Relaxed point defects in Sr7Te6Sb2Mg2 (P-3m1)

Each is one defect in a periodic cell, named by the atoms that it adds and removes. Nearby atoms may have rearranged, and its site needn't be the most stable one. Unless it was free, the lattice is the bulk crystal's, which may come from another functional.

One Te vacancy (Mg14Sb14Sr49Te41), relaxed in r2SCAN+rVV10:
118
Lattice="9.3119 8.0643 0 -6.9839 -20.1608 0 -2.328 4.0322 -32.0201" pbc="T T T"
Sr 4.656 8.064 -32.016
Te -2.329 -9.411 -30.003
Te -4.655 -5.38 -30.005
Te 0 -5.376 -30.007
Te -2.329 -1.342 -30.002
Te 2.324 -1.343 -30.005
Te 0.003 2.691 -30.005
Te 2.331 6.721 -30.002
Sr -6.985 -12.096 -27.996
Sr -4.661 -8.073 -27.992
Sr 0.001 -8.063 -27.996
Sr -2.327 -4.033 -27.996
Sr -0.005 0.009 -27.993
Sr 2.338 4.033 -27.992
Sr 4.656 8.064 -27.984
Te -6.979 -14.786 -25.988
Te -4.67 -10.765 -25.967
Te -2.332 -6.724 -25.988
Te -0.001 -2.683 -25.987
Te 2.328 1.344 -25.978
Te -2.331 1.363 -25.967
Te 4.674 5.37 -25.967
Sr -4.659 -8.073 -23.97
Sr 0.001 -8.016 -23.964
Sr -2.287 -4.058 -23.964
Sr 2.285 -4.055 -23.964
Sr -0.006 0.007 -23.97
Sr 2.337 4.035 -23.97
Sr 4.656 8.064 -23.966
Te -4.678 -13.435 -21.959
Te -2.312 -9.391 -21.959
Te -2.32 -1.367 -21.959
Te 2.313 -1.362 -21.96
Te -0.009 2.71 -21.96
Te 4.678 2.684 -21.96
Sr 0.001 -8.016 -19.953
Sr -2.287 -4.058 -19.953
Sr 2.286 -4.055 -19.953
Sr -2.328 -12.096 -19.95
Sr -4.659 -8.071 -19.947
Sr -0.004 0.007 -19.947
Sr 2.335 4.033 -19.947
Sb -6.976 -14.787 -17.915
Sb -4.667 -10.763 -17.932
Sb -2.335 -6.726 -17.915
Sb -0.001 -2.68 -17.916
Sb 2.328 1.344 -17.922
Sb 4.671 5.372 -17.932
Sb 6.981 9.424 -17.932
Mg -4.646 -13.447 -17.006
Mg -2.339 -9.413 -17.005
Mg 0 -5.376 -17.014
Mg -2.326 -1.331 -17.006
Mg 2.328 -1.344 -17.002
Mg 0 2.689 -17.002
Mg 4.656 2.689 -17.002
Mg -4.659 -10.757 -15.024
Mg -0.002 -10.749 -15.024
Mg -2.33 -6.723 -15.016
Mg 2.331 -6.721 -15.017
Mg -0.001 -2.686 -15.017
Mg 2.328 1.344 -15.017
Mg 4.66 5.375 -15.024
Sb -6.985 -17.474 -14.1
Sb -4.652 -13.442 -14.102
Sb -2.331 -9.411 -14.102
Sb 0 -5.376 -14.105
Sb 2.33 -1.344 -14.1
Sb 4.655 2.689 -14.1
Sb 6.983 6.724 -14.102
Sr -2.328 -12.097 -12.071
Sr -0.001 -8.065 -12.072
Sr -2.327 -4.031 -12.072
Sr 2.329 -4.033 -12.072
Sr -0.001 0 -12.071
Sr 4.656 -0.001 -12.071
Sr 2.328 4.033 -12.071
Te -4.657 -10.753 -10.059
Te 0 -10.752 -10.059
Te -2.328 -6.72 -10.06
Te 2.327 -6.721 -10.06
Te 0 -2.689 -10.06
Te 2.328 1.344 -10.059
Te 4.656 5.376 -10.059
Sr -4.656 -16.129 -8.047
Sr -2.328 -12.097 -8.047
Sr 0 -8.064 -8.048
Sr -2.328 -4.032 -8.048
Sr 2.328 -4.032 -8.048
Sr 0 0 -8.047
Sr 4.656 0 -8.047
Te -4.656 -13.441 -6.034
Te -2.328 -9.408 -6.034
Te 2.328 -9.408 -6.034
Te 0 -5.376 -6.034
Te 2.328 -1.344 -6.034
Te 4.656 2.688 -6.034
Te 6.984 6.72 -6.034
Sr -4.656 -16.129 -4.023
Sr -2.328 -12.097 -4.022
Sr 0 -8.064 -4.023
Sr 2.328 -4.032 -4.022
Sr 0 0 -4.023
Sr 4.656 0 -4.022
Sr 6.984 4.032 -4.023
Te -2.328 -14.785 -2.009
Te 0 -10.753 -2.009
Te -2.328 -6.72 -2.009
Te 2.328 -6.72 -2.009
Te -0.001 -2.688 -2.009
Te 4.656 -2.688 -2.009
Te 2.328 1.344 -2.009
Sr -4.655 -16.129 0.002
Sr -2.328 -12.098 0.002
Sr 0 -8.064 0.002
Sr 2.327 -4.031 0.002
Sr -0.001 -0.001 0.002
Sr 4.657 0 0.002
